Relaxed structures from a DFT study of CH3CHCHC adsorbed on Rh(111)

They can include metastable forms and reference structures, such as a clean host or a free molecule. Learned potentials proposed many of the starting structures, and made any amorphous part.

A slab (C4H5Rh64), relaxed in rev-vdW-DF2 with the first 32 atoms held:
73
Lattice="10.7803 0 0 -5.3901 9.336 0 0 0 25" pbc="T T F"
Rh 0 1.556 6
Rh 2.695 1.556 6
Rh 5.39 1.556 6
Rh 8.085 1.556 6
Rh -1.347 3.89 6
Rh 1.347 3.89 6
Rh 4.043 3.89 6
Rh 6.738 3.89 6
Rh -2.695 6.224 6
Rh 0 6.224 6
Rh 2.695 6.224 6
Rh 5.39 6.224 6
Rh -4.043 8.558 6
Rh -1.348 8.558 6
Rh 1.348 8.558 6
Rh 4.043 8.558 6
Rh 1.347 0.778 8.2
Rh 4.043 0.778 8.2
Rh 6.738 0.778 8.2
Rh 9.433 0.778 8.2
Rh 0 3.112 8.2
Rh 2.695 3.112 8.2
Rh 5.39 3.112 8.2
Rh 8.085 3.112 8.2
Rh -1.347 5.446 8.2
Rh 1.347 5.446 8.2
Rh 4.043 5.446 8.2
Rh 6.738 5.446 8.2
Rh -2.695 7.78 8.2
Rh 0 7.78 8.2
Rh 2.695 7.78 8.2
Rh 5.39 7.78 8.2
Rh 2.696 4.673 10.349
Rh 5.388 4.684 10.348
Rh 2.689 0.02 10.379
Rh 5.383 0.003 10.372
Rh 10.773 0.004 10.366
Rh -1.348 2.337 10.365
Rh 1.353 2.329 10.377
Rh 4.023 2.335 10.374
Rh 6.726 2.341 10.364
Rh -2.695 4.676 10.366
Rh 0.007 4.665 10.377
Rh -4.047 7.014 10.365
Rh -1.346 7.01 10.365
Rh 1.351 6.991 10.377
Rh 4.035 6.995 10.377
Rh 2.688 9.335 10.366
Rh -0.044 1.542 12.529
Rh 5.394 1.551 12.537
Rh 8.07 1.555 12.527
Rh -1.379 3.897 12.531
Rh 6.742 3.902 12.538
Rh -2.702 6.237 12.53
Rh -0.05 6.255 12.528
Rh 5.423 6.253 12.531
Rh 4.021 8.545 12.538
Rh -4.05 8.573 12.528
Rh -1.358 8.583 12.536
Rh 1.348 8.552 12.54
Rh 1.286 3.866 12.558
Rh 4.126 3.869 12.556
Rh 2.665 1.565 12.716
Rh 2.682 6.238 12.679
C 2.763 4.588 13.769
C 2.03 3.699 14.61
C 2.471 2.29 14.743
H 3.542 2.2 14.992
H 0.533 1.448 15.266
H 1.261 4.08 15.296
H 1.912 0.364 15.574
C 1.585 1.412 15.599
H 1.614 1.753 16.652

A slab (C4H5Rh64), relaxed in rev-vdW-DF2 with the first 32 atoms held:
73
Lattice="10.7803 0 0 -5.3901 9.336 0 0 0 25" pbc="T T F"
Rh 0 1.556 6
Rh 2.695 1.556 6
Rh 5.39 1.556 6
Rh 8.085 1.556 6
Rh -1.347 3.89 6
Rh 1.347 3.89 6
Rh 4.043 3.89 6
Rh 6.738 3.89 6
Rh -2.695 6.224 6
Rh 0 6.224 6
Rh 2.695 6.224 6
Rh 5.39 6.224 6
Rh -4.043 8.558 6
Rh -1.348 8.558 6
Rh 1.348 8.558 6
Rh 4.043 8.558 6
Rh 1.347 0.778 8.2
Rh 4.043 0.778 8.2
Rh 6.738 0.778 8.2
Rh 9.433 0.778 8.2
Rh 0 3.112 8.2
Rh 2.695 3.112 8.2
Rh 5.39 3.112 8.2
Rh 8.085 3.112 8.2
Rh -1.347 5.446 8.2
Rh 1.347 5.446 8.2
Rh 4.043 5.446 8.2
Rh 6.738 5.446 8.2
Rh -2.695 7.78 8.2
Rh 0 7.78 8.2
Rh 2.695 7.78 8.2
Rh 5.39 7.78 8.2
Rh 2.688 0.008 10.361
Rh 5.388 0.001 10.366
Rh 8.083 0.003 10.359
Rh 10.77 0.003 10.364
Rh -1.348 2.34 10.364
Rh 1.353 2.339 10.367
Rh 4.03 2.337 10.357
Rh 6.73 2.34 10.361
Rh 0.009 4.673 10.366
Rh 2.688 4.673 10.369
Rh 5.374 4.676 10.363
Rh 8.08 4.67 10.369
Rh -1.345 6.999 10.358
Rh 1.355 7 10.386
Rh 4.023 6.994 10.398
Rh 6.725 7.002 10.361
Rh 2.689 1.518 12.529
Rh -0.008 1.566 12.539
Rh 5.387 1.556 12.537
Rh 8.083 1.57 12.526
Rh -1.352 3.892 12.536
Rh 6.738 3.894 12.537
Rh -2.708 6.229 12.527
Rh 5.419 6.244 12.529
Rh -0.064 6.251 12.519
Rh -4.051 8.56 12.527
Rh -1.363 8.563 12.527
Rh 1.328 8.602 12.522
Rh 4.046 8.587 12.527
Rh 4.108 3.837 12.595
Rh 1.299 3.863 12.617
Rh 2.675 6.313 12.759
C 2.725 4.491 13.793
C 2.902 5.521 14.773
H 0.86 6.189 14.788
C 1.904 6.517 14.897
H 3.868 5.631 15.28
H 1.481 8.584 15.354
C 2.119 7.76 15.708
H 3.165 8.096 15.675
H 1.843 7.564 16.76

A slab (C4H5Rh64), relaxed in rev-vdW-DF2 with the first 32 atoms held:
73
Lattice="10.7803 0 0 -5.3901 9.336 0 0 0 25" pbc="T T F"
Rh 0 1.556 6
Rh 2.695 1.556 6
Rh 5.39 1.556 6
Rh 8.085 1.556 6
Rh -1.347 3.89 6
Rh 1.347 3.89 6
Rh 4.043 3.89 6
Rh 6.738 3.89 6
Rh -2.695 6.224 6
Rh 0 6.224 6
Rh 2.695 6.224 6
Rh 5.39 6.224 6
Rh -4.043 8.558 6
Rh -1.348 8.558 6
Rh 1.348 8.558 6
Rh 4.043 8.558 6
Rh 1.347 0.778 8.2
Rh 4.043 0.778 8.2
Rh 6.738 0.778 8.2
Rh 9.433 0.778 8.2
Rh 0 3.112 8.2
Rh 2.695 3.112 8.2
Rh 5.39 3.112 8.2
Rh 8.085 3.112 8.2
Rh -1.347 5.446 8.2
Rh 1.347 5.446 8.2
Rh 4.043 5.446 8.2
Rh 6.738 5.446 8.2
Rh -2.695 7.78 8.2
Rh 0 7.78 8.2
Rh 2.695 7.78 8.2
Rh 5.39 7.78 8.2
Rh 1.35 7.016 10.343
Rh -0.002 0.006 10.368
Rh 8.072 0.009 10.367
Rh 1.341 2.329 10.37
Rh 4.036 2.328 10.363
Rh 6.73 2.335 10.37
Rh 9.424 2.346 10.376
Rh -2.692 4.671 10.377
Rh -0.01 4.669 10.366
Rh 2.687 4.672 10.363
Rh 5.39 4.67 10.364
Rh -4.045 7.007 10.366
Rh -1.342 7.007 10.364
Rh 4.039 7.011 10.363
Rh -2.687 9.322 10.379
Rh -0.02 9.324 10.384
Rh 5.37 1.542 12.532
Rh -0.029 1.584 12.54
Rh 2.685 1.551 12.534
Rh 8.073 1.577 12.534
Rh 1.382 3.86 12.535
Rh 4.035 3.891 12.525
Rh 6.685 3.869 12.54
Rh 2.683 6.229 12.529
Rh 5.36 6.227 12.527
Rh 1.336 8.549 12.525
Rh -4.092 8.579 12.524
Rh 4.018 8.572 12.53
Rh 0.056 6.2 12.574
Rh -2.773 6.265 12.579
Rh -1.357 3.895 12.702
Rh -1.384 8.556 12.719
C -1.303 5.533 13.82
C -2.041 6.435 14.635
C -1.599 7.846 14.748
H -0.527 7.937 14.994
H -2.82 6.07 15.32
H -3.537 8.692 15.264
H 3.231 0.446 15.559
C -2.484 8.733 15.596
H -2.454 8.404 16.652

A slab (C4H5Rh64), relaxed in rev-vdW-DF2 with the first 32 atoms held:
73
Lattice="10.7803 0 0 -5.3901 9.336 0 0 0 25" pbc="T T F"
Rh 0 1.556 6
Rh 2.695 1.556 6
Rh 5.39 1.556 6
Rh 8.085 1.556 6
Rh -1.347 3.89 6
Rh 1.347 3.89 6
Rh 4.043 3.89 6
Rh 6.738 3.89 6
Rh -2.695 6.224 6
Rh 0 6.224 6
Rh 2.695 6.224 6
Rh 5.39 6.224 6
Rh -4.043 8.558 6
Rh -1.348 8.558 6
Rh 1.348 8.558 6
Rh 4.043 8.558 6
Rh 1.347 0.778 8.2
Rh 4.043 0.778 8.2
Rh 6.738 0.778 8.2
Rh 9.433 0.778 8.2
Rh 0 3.112 8.2
Rh 2.695 3.112 8.2
Rh 5.39 3.112 8.2
Rh 8.085 3.112 8.2
Rh -1.347 5.446 8.2
Rh 1.347 5.446 8.2
Rh 4.043 5.446 8.2
Rh 6.738 5.446 8.2
Rh -2.695 7.78 8.2
Rh 0 7.78 8.2
Rh 2.695 7.78 8.2
Rh 5.39 7.78 8.2
Rh 5.383 0.001 10.363
Rh 8.082 0.002 10.363
Rh 1.343 2.335 10.366
Rh 4.035 2.338 10.366
Rh 6.733 2.34 10.363
Rh 9.427 2.338 10.37
Rh -0.008 4.673 10.364
Rh 2.692 4.672 10.366
Rh 5.395 4.673 10.37
Rh 8.073 4.674 10.362
Rh -1.359 7.009 10.363
Rh 1.342 7.005 10.37
Rh 4.045 7.009 10.366
Rh 6.732 7.005 10.358
Rh -2.697 9.329 10.37
Rh 5.385 9.33 10.366
Rh -0.003 1.561 12.537
Rh 2.684 1.561 12.535
Rh 5.381 1.561 12.529
Rh 8.078 1.563 12.531
Rh -1.357 3.897 12.538
Rh 1.338 3.896 12.531
Rh 4.033 3.898 12.536
Rh 6.732 3.858 12.53
Rh -0.01 6.229 12.538
Rh 2.69 6.225 12.537
Rh -1.322 8.579 12.53
Rh 1.338 8.561 12.531
Rh 3.997 8.584 12.529
Rh -2.663 6.205 12.607
Rh 5.346 6.211 12.616
Rh -4.053 8.605 12.614
C -4.039 6.999 13.799
C 6.677 7.069 15.237
H -2.22 6.207 15.598
H 5.764 7.508 15.661
C -3.119 6.637 16.057
C -3.163 6.706 17.542
H -4.096 7.157 17.906
H -2.313 7.292 17.929
H -3.064 5.699 17.982
